Computed properties of FrKNaSb (P-3m1)

FrKNaSb was modelled from FrRbNaSb (P-3m1; itself a constructed crystal) by replacing Rb by K.

Method
HSE06: hybrid DFT (our DFT code), gave the structure
r2SCAN: meta-GGA DFT (our DFT code), relaxed for itself
PET-MAD-S 1.6+D3(BJ): machine-learned potential, relaxed for itself
TASK: meta-GGA DFT (VASP), at the HSE06 geometry

Computing times, on virtual CPUs of a shared AMD EPYC server
Method | k-points | One run
HSE06 (our DFT code) | 5×5×2 | 65 s on 4 CPUs
r2SCAN (our DFT code) | 5×5×2 | 42 s on 1 CPU
TASK (VASP) | 5×5×2 | not given
LAK (VASP) | 5×5×2 | not given
B1WC (VASP) | 4×4×2 | not given
PET-MAD-S 1.6+D3(BJ) | n/a | under 1 s on 1 CPU
One run is the wall time to compute the 8-atom cell from scratch, at fixed geometry with those k-points, plus any analysis of its bands, orbitals and charges, which differs between methods. Semilocal runs correct the energies, forces and stresses of B1WC (VASP) for a coarse k-mesh, and a single run's time leaves them out.

Spin-orbit coupling is left out of the properties listed below, though the crystal holds Sb. TASK is a meta-GGA for band gaps, whose exchange depends strongly on the kinetic energy density, with LDA correlation.

Structure
Trigonal, P-3m1 (No. 164), with a = 5.659 Å, c = 12.798 Å
Na 2c (0, 0, 0.2937)
K 2d (1/3, 2/3, 0.4239)
Sb 2d (2/3, 1/3, 0.2858)
Fr 2d (1/3, 2/3, 0.1138)

Properties
Property | HSE06 | r2SCAN | PET-MAD-S 1.6+D3(BJ) | TASK
Band gap (eV) | 0.69 | 0.62 | n/a | 1.95
Formation energy (eV/atom) | −0.456 | −0.543 | −0.554 | n/a
Volume per atom (Å³) | 44.37 | 43.57 | 42.34 | n/a
Bulk modulus (GPa) | 8 | 11 | 11 | n/a
Harmonic-mean electron mass (m_e) | n/a | 0.139 | n/a | 0.261
Harmonic-mean hole mass (m_e) | n/a | 0.87 | n/a | 1.22
Shear modulus (GPa) | 6 | 7 | 10 | n/a
Debye temperature from elasticity (K) | 119 | 130 | 147 | n/a
Highest TO phonon at Γ (cm⁻¹) | n/a | n/a | 158 | n/a

In HSE06 the gap is direct.

Stability
At 0 K, PBEsol in our DFT code finds no imaginary vibration at the zone centre.